Relaxed structures: amorphous Al40Hf34La26 oxide

A learned potential made each cell by melting and quenching, and DFT then relaxed it at 0 K.

A cell of the glass, with its volume free (Al15Hf13La9O62), relaxed in r2SCAN+rVV10:
99
Lattice="10.8025 0 0 0 10.8025 0 0 0 10.8025" pbc="T T T"
O 8.857 6.356 0.043
La 0.926 7.258 0.021
Hf 7.865 8.117 0.145
Hf 10.067 3.28 0.345
Hf 3.185 0.065 0.725
O 6.092 7.188 0.747
O 2.814 8.469 0.748
O 1.238 3.734 0.818
O 7.112 9.816 0.994
O 1.205 10.765 0.955
O 3.446 2.076 1.261
O 5.804 1.202 1.419
O 9.869 1.533 1.465
La 7.378 5.247 1.78
O 9.71 9.93 1.765
O 9.573 4.292 2.011
Al 4.885 2.523 2.243
O 3.861 4.4 2.339
O 8.211 7.622 2.292
O 0.721 7.524 2.394
Hf 2.063 3.47 2.536
Al 2.357 8.61 2.512
O 6.472 3.248 2.576
O 3.676 10.043 2.551
La 7.772 0.789 2.749
La 5.634 8.42 2.702
Hf 0.177 0.477 2.949
Hf 9.843 8.392 3.05
O 1.785 1.613 3.23
O 3.267 7.249 3.292
Al 4.153 5.72 3.525
O 5.823 6.174 3.515
O 0.892 4.636 3.619
O 1.32 9.678 3.577
Al 9.877 4.054 3.739
O 10.126 2.211 4.047
O 4.585 2.314 4.003
O 6.503 10.085 3.959
O 8.102 4.432 4.141
O 9.656 10.139 4.277
Hf 6.414 3.269 4.612
La 3.197 0.488 4.752
O 9.69 7.577 4.912
O 7.208 1.552 4.967
La 1.407 6.725 5.024
O 3.592 5.16 5.12
O 10.117 4.355 5.615
Al 6.575 10.706 5.602
Al 10.726 2.697 5.657
O 1.687 2.493 5.854
O 3.015 8.445 5.895
Al 9.599 9.196 5.864
O 6.253 4.596 6.108
La 8.309 5.836 6.064
O 5.018 0.461 6.334
O 6.181 8.799 6.312
O 8.193 10.402 6.448
Al 4.671 5.128 6.558
O 0.43 8.931 6.609
Al 2.394 3.839 6.717
Al 4.572 8.211 6.696
O 1.619 5.429 6.886
O 10.218 1.748 7.005
O 2.41 0.138 7.157
Al 2.124 9.163 7.349
O 3.988 3.774 7.426
O 4.753 6.635 7.386
O 8.872 8.319 7.39
O 7.621 2.553 7.725
Al 7.249 9.018 7.738
Hf 8.592 0.934 7.964
O 3.99 9.117 8.106
Hf 1.079 1.38 8.211
Hf 4.384 0.318 8.283
O 1.574 3.379 8.306
O 7.87 5.299 8.307
Al 10.476 8.587 8.348
O 6.636 10.623 8.413
Al 0.981 5.197 8.536
O 10.545 6.672 8.509
O 10.432 10.571 8.56
O 1.439 8.631 8.907
Hf 6.771 3.727 9.103
O 6.851 8.124 9.212
Al 9.222 5.735 9.281
O 5.442 1.993 9.412
O 2.801 1.082 9.481
O 10.425 4.491 9.531
O 2.29 5.744 9.671
La 4.551 7.226 9.797
O 0.089 1.795 9.917
O 5.292 4.854 9.916
O 8.399 0.763 10.038
La 3.357 3.517 9.999
O 9.736 8.792 10.132
O 4.674 10.249 10.268
Hf 6.427 0.44 10.499
O 8.003 3.575 10.619
Hf 10.214 0 10.707

A cell of the glass, with its volume free (Al14Hf12La10O60), relaxed in r2SCAN+rVV10:
96
Lattice="10.7674 0 0 0 10.7674 0 0 0 10.7674" pbc="T T T"
O 4.091 0.556 0.227
La 1.425 3.668 0.24
O 6.52 2.148 0.419
Al 3.136 9.773 0.581
O 5.484 4.568 0.662
O 8.192 5.507 0.78
O 9.545 9.814 0.799
Hf 4.659 2.475 0.93
O 1.991 8.117 1.034
La 7.312 0.063 1.057
O 1.532 10.537 1.067
Al 9.877 5.785 1.237
O 10.622 1.828 1.261
O 7.242 8.084 1.45
Hf 6.422 6.221 1.604
O 10.456 4.278 1.805
O 2.767 2.526 1.856
Hf 0.316 9.037 1.909
O 4.124 9.107 1.903
O 9.78 7.388 1.999
O 2.202 5.665 2.078
O 5.427 1.067 2.622
Hf 1.492 1.161 2.665
Al 9.768 2.824 2.727
Hf 3.083 7.285 2.72
O 4.821 6.206 2.853
O 8.283 1.854 2.961
Al 8.247 8.077 3.003
Al 4.509 10.369 3.085
O 7.842 9.834 3.163
O 10.716 10.498 3.313
O 7.472 6.522 3.404
O 6.018 3.94 3.52
O 1.362 8.155 3.488
O 2.93 0.196 3.625
O 0.405 2.378 3.813
Hf 6.571 2.088 4.026
O 9.346 4.205 3.972
La 1.097 4.794 3.966
Al 9.15 10.28 4.21
Al 4.501 5.085 4.253
O 9.456 8.465 4.429
O 5.069 9.52 4.462
O 3.34 3.772 4.583
Hf 7.735 4.978 4.687
O 3.159 6.537 4.694
Al 0.333 8.108 4.886
O 5.343 1.665 5.633
O 7.407 3.175 5.646
O 0.692 6.563 5.646
O 8.76 0.356 5.676
O 5.584 5.262 5.731
La 3.588 10.073 5.883
Al 2.651 2.938 5.975
O 1.061 3.732 6.105
O 8.517 6.004 6.132
O 1.028 9.214 6.082
O 2.193 1.267 6.392
La 10.555 1.772 6.425
Al 2.354 6.875 6.438
Hf 5.736 3.248 6.819
Al 4.853 6.266 7.049
O 3.182 5.476 7.067
O 3.836 7.843 7.11
O 3.736 3.065 7.378
Al 7.901 6.881 7.463
La 10.526 5.129 7.627
O 6.228 7.365 7.578
O 8.921 8.323 7.759
Hf 0.001 9.003 7.804
La 7.588 0.251 7.882
O 5.07 10.335 7.87
O 9.47 3.126 8.021
O 1.279 7.288 7.996
O 10.224 0.094 8.19
O 6.53 2.301 8.299
O 5.242 4.954 8.393
Al 3.199 4.423 8.507
La 3.34 1.153 8.8
O 1.48 4.228 8.813
O 8.39 5.883 8.819
Hf 5.174 8.628 8.881
O 6.888 9.454 9.616
O 1.316 1.521 9.683
La 7.925 3.462 9.838
O 3.226 5.863 9.847
O 3.326 8.938 9.762
O 0.404 8.98 9.775
O 8.66 1.116 10.009
O 3.735 3.207 9.999
Hf 1.747 7.263 9.972
Al 4.935 5.491 10.064
Hf 10.537 0.463 10.337
La 8.526 7.789 10.302
O 5.704 7.024 10.429
O 0.113 6.17 10.558

A cell of the glass, with its volume free (Al16Hf13La10O65), relaxed in r2SCAN+rVV10:
104
Lattice="11.1249 0 0 0 11.1249 0 0 0 11.1249" pbc="T T T"
O 9.735 4.935 0.141
O 1.992 8.366 0.154
O 5.303 0.577 0.392
O 4.988 8.764 0.411
O 6.857 3.136 0.524
O 0.885 3.272 0.564
Al 1.12 1.538 0.653
O 7.111 6.641 0.87
O 9.547 2.208 0.97
Hf 5.885 4.914 1.015
O 2.747 1.192 1.15
O 3.133 6.106 1.085
Al 10.428 3.744 1.177
O 4.441 3.493 1.379
O 0.557 6.293 1.598
O 7.322 9.2 1.674
Hf 2.087 7.63 1.943
Hf 5.812 7.889 1.997
Hf 5.62 1.789 2.051
O 9.51 10.63 2.052
La 2.231 4.263 2.212
Al 9.948 1.145 2.381
O 0.558 1.226 2.356
O 5.372 5.996 2.681
O 10.808 4.148 2.845
O 3.872 8.176 2.766
Al 8.017 10.274 2.914
O 6.656 0.259 3.036
Al 2.369 1.16 2.965
O 4.176 1.389 3.322
O 0.771 8.282 3.391
La 10.132 6.342 3.488
O 6.412 2.962 3.582
O 9.212 1.672 3.845
O 2.354 10.75 3.791
O 2.108 2.666 4.007
O 2.739 5.804 4.094
O 5.962 8.401 4.186
O 7.973 6.739 4.414
Al 7.899 2.638 4.453
Hf 4.411 6.916 4.482
Al 1.661 9.33 4.463
O 8.484 9.549 4.531
O 8.67 4.229 4.587
La 4.672 10.532 4.575
La 11.062 3.053 5.066
O 3.077 8.537 5.125
La 4.274 3.262 5.24
Al 7.444 5.296 5.241
Al 7.447 8.198 5.208
O 5.676 5.407 5.288
O 0.264 5.595 5.311
Al 2.118 5.859 5.818
O 4.843 1.294 6.037
O 0.837 9.63 5.978
Hf 9.995 9.708 6.015
O 9.767 7.728 6.062
O 7.715 2.301 6.246
O 10.153 0.625 6.304
O 3.748 6.628 6.411
O 2.272 4.243 6.498
Al 10.835 6.57 6.715
O 6.946 8.022 6.906
O 4.211 9.982 6.899
O 7.622 4.951 6.995
O 7.046 10.705 6.953
O 1.371 6.962 7.105
O 0.107 3 7.348
Hf 2.748 8.625 7.28
Hf 8.549 0.826 7.492
Al 7.037 3.234 7.652
Hf 5.223 0.363 7.77
O 5.344 3.668 7.781
La 5.474 6.097 7.944
O 9.152 9.839 7.864
O 10.373 5.522 8.02
Al 7.33 9.261 8.139
La 0.88 0.965 8.274
Hf 1.247 4.416 8.328
Al 8.725 5.16 8.406
O 1.836 9.871 8.545
O 6.852 1.622 8.696
O 8.341 3.533 8.916
O 3.174 5.049 8.88
O 3.73 7.855 8.908
O 3.725 0.924 8.959
O 5.852 10.01 9.091
O 9.629 1.1 9.192
O 1.848 2.814 9.303
O 7.736 6.245 9.286
La 4.097 3.044 9.866
O 7.794 8.825 9.933
O 1.086 5.905 9.977
Hf 3.033 6.531 10.235
Hf 8.234 2.158 10.451
O 5.018 5.48 10.472
La 3.131 10.3 10.53
O 0.749 0.276 10.638
Al 8.14 7.211 10.649
La 9.922 10.04 10.742
O 7.997 0.265 11.017
O 9.841 7.626 11.004
Hf 6.433 10.125 11.025
Al 10.913 6.236 11.113

A cell of the glass, with its volume free (Al16Hf13La10O65), relaxed in r2SCAN+rVV10:
104
Lattice="11.1359 0 0 0 11.1359 0 0 0 11.1359" pbc="T T T"
O 2.467 9.995 0.314
O 4.787 10.952 0.303
Hf 8.927 9.693 0.404
O 10.605 3.461 0.663
O 8.14 4.004 0.706
O 3.214 5.935 0.65
Al 10.637 7.145 0.922
Hf 0.978 2.248 0.991
Hf 3.603 3.618 1.006
O 7.839 0.036 1.112
Al 4.532 7.178 1.14
Al 0.976 9.558 1.16
O 5.587 2.942 1.337
O 6.205 6.594 1.31
O 2.978 1.691 1.477
O 9.086 7.837 1.499
Al 3.385 11.1 1.561
O 10.527 10.33 1.663
O 0.988 7.893 1.87
O 1.88 4.047 2.046
O 10.929 5.834 2.164
Hf 1.86 6.01 2.264
Al 7.558 7.296 2.321
La 9.383 3.874 2.644
O 1.755 10.547 2.604
O 3.746 7.328 2.678
O 4.511 4.714 2.895
O 4.4 10.537 2.934
O 0.157 2.022 2.993
La 6.634 0.055 3.095
Al 5.667 3.33 3.077
O 7.14 8.802 3.187
O 8.254 6.047 3.346
Hf 10.995 11.09 3.485
O 7.303 3.325 3.649
O 9.134 0.491 3.973
Al 4.087 6.036 4.026
La 10.365 7.103 4.129
O 4.873 2.276 4.228
La 3.119 9.172 4.179
O 2.21 6.282 4.273
O 10.557 4.51 4.683
O 11.05 9.415 4.699
O 2.247 3.518 4.907
Hf 0.479 2.804 4.988
O 4.999 7.239 4.964
O 0.667 0.74 5.296
Al 3.906 3.169 5.361
O 7.062 0.072 5.482
O 4.33 4.969 5.608
La 6.938 8.594 5.576
Al 8.708 0.717 5.664
La 7.661 4.534 5.653
O 8.792 7.063 5.736
O 9.344 2.321 6.14
O 4.69 9.661 6.073
O 2.122 9.325 6.425
Al 4.971 6.387 6.542
La 1.861 5.476 6.639
Hf 0.368 10.293 6.589
O 6.263 3.197 6.828
O 9.376 10.635 6.83
O 3.711 2.357 6.897
La 5.358 0.605 7.048
O 0.618 3.427 7.04
O 0.123 6.94 7.017
O 6.606 6.409 7.092
Al 9.573 6.506 7.157
Al 3.599 9.041 7.341
Al 10.041 3.214 7.514
O 9.284 4.822 7.455
O 3.882 7.294 7.58
O 7.243 9.102 7.859
O 0.509 0.732 7.957
O 3.501 4.728 8.224
Al 8.298 10.457 8.275
Hf 5.195 3.551 8.448
O 7.155 0.601 8.51
O 9.278 7.485 8.56
O 0.398 9.511 8.563
La 2.118 2.191 8.709
O 3.863 10.054 8.727
O 1.824 6.699 9.102
Hf 7.271 7.459 9.11
O 4.639 1.843 9.212
O 9.989 2.896 9.195
Hf 0.105 7.624 9.164
Al 11.083 11.048 9.421
O 6.836 3.487 9.625
O 5.682 6.271 9.556
Hf 3.646 6.178 9.691
O 9.372 10.628 9.717
O 8.078 5.868 10.15
Hf 9.538 4.392 10.387
O 4.563 4.374 10.505
Al 3.916 9.765 10.45
La 6.52 1.281 10.638
O 10.71 6.104 10.592
O 7.454 8.756 10.582
O 0.669 0.83 10.72
O 2.127 3.254 10.731
O 4.235 8.055 10.782
Hf 6.535 4.913 11.039
O 10.954 8.668 10.97

A cell of the glass, with its volume free (Al15Hf13La9O62), relaxed in r2SCAN+rVV10:
99
Lattice="10.8914 0 0 0 10.8914 0 0 0 10.8914" pbc="T T T"
O 9.038 8.246 0.029
O 6.805 9.518 0.042
O 7.111 5.114 0.099
O 4.512 5.114 0.523
Al 5.836 6.392 0.506
La 2.226 10.881 0.499
O 0.526 2.144 0.96
O 3.246 2.363 1.209
O 4.731 7.769 1.217
O 0.509 9.284 1.342
O 5.936 3.159 1.389
Al 4.32 3.731 1.579
O 8.795 0.101 1.689
O 9.468 4.385 1.714
La 2.334 7.355 1.666
Hf 8.035 9.053 1.66
La 6.023 0.852 1.805
Hf 9.518 1.984 1.831
O 6.962 7.056 1.87
O 2.97 9.585 2.449
Hf 1.869 2.701 2.621
O 1.453 4.819 2.673
O 6.391 9.623 2.721
La 7.461 4.949 2.905
Al 10.612 4.662 2.993
O 7.959 2.4 3.077
O 1.254 0.914 3.185
Hf 5.34 7.955 3.179
O 3.9 3.821 3.266
O 10.587 2.961 3.519
O 3.821 6.571 3.503
O 8.932 8.648 3.451
La 0.175 9.676 3.616
O 4.433 0.913 3.681
O 1.095 7.572 3.828
O 9.764 5.822 3.914
Al 3.481 10.336 3.931
Hf 2.856 5.134 4.441
O 6.595 7.035 4.51
O 9.865 0.77 4.733
O 2.135 2.967 4.724
O 4.469 9.075 4.658
Al 0.029 6.684 4.892
Hf 8.719 2.486 4.956
O 7.764 4.268 5.065
Hf 8.025 8.239 5.232
O 2.224 10.65 5.158
Hf 0.76 1.539 5.308
La 4.462 2.255 5.487
O 1.178 5.495 5.604
O 7.197 9.89 5.698
O 7.044 1.859 5.811
O 9.949 7.801 5.897
O 4.153 4.782 5.975
O 10.486 2.945 6.253
Al 6.832 0.365 6.635
La 4.845 8.425 6.809
Al 2.151 10.684 6.918
O 0.408 10.89 6.943
O 5.091 0.4 7.027
O 2.559 1.53 6.996
O 9.526 5.465 6.959
La 7.218 5.149 7.143
O 7.124 7.601 7.111
Hf 0.351 4.559 7.321
Al 9.736 7.214 7.639
Al 3.791 5.083 7.71
O 2.731 9.297 7.708
O 3.405 6.757 7.95
O 2.392 4.057 8.031
O 0.496 6.669 8.076
O 9.266 8.996 8.146
O 7.417 0.516 8.285
Al 10.394 10.357 8.348
O 5.282 4.676 8.519
Al 2.707 2.388 8.559
O 7.68 3.414 8.844
O 5.556 9.384 8.792
O 8.543 6.644 8.924
Hf 1.992 7.827 8.925
Hf 5.454 0.51 9.14
O 10.837 3.723 9.142
O 9.853 0.931 9.168
O 4.369 2.244 9.157
Hf 7.52 8.402 9.241
Al 8.232 1.742 9.401
O 0.579 9.457 9.486
O 1.612 1.506 9.565
O 5.93 7.303 9.92
Al 0.019 2.175 10.042
Hf 6.038 3.645 10.115
O 6.666 1.61 10.373
La 9.426 5.136 10.394
O 3.121 8.54 10.413
Al 4.96 8.846 10.581
O 0.801 7.02 10.675
O 9.132 2.502 10.83
Al 10.754 8.505 10.825
O 4.526 10.697 10.85
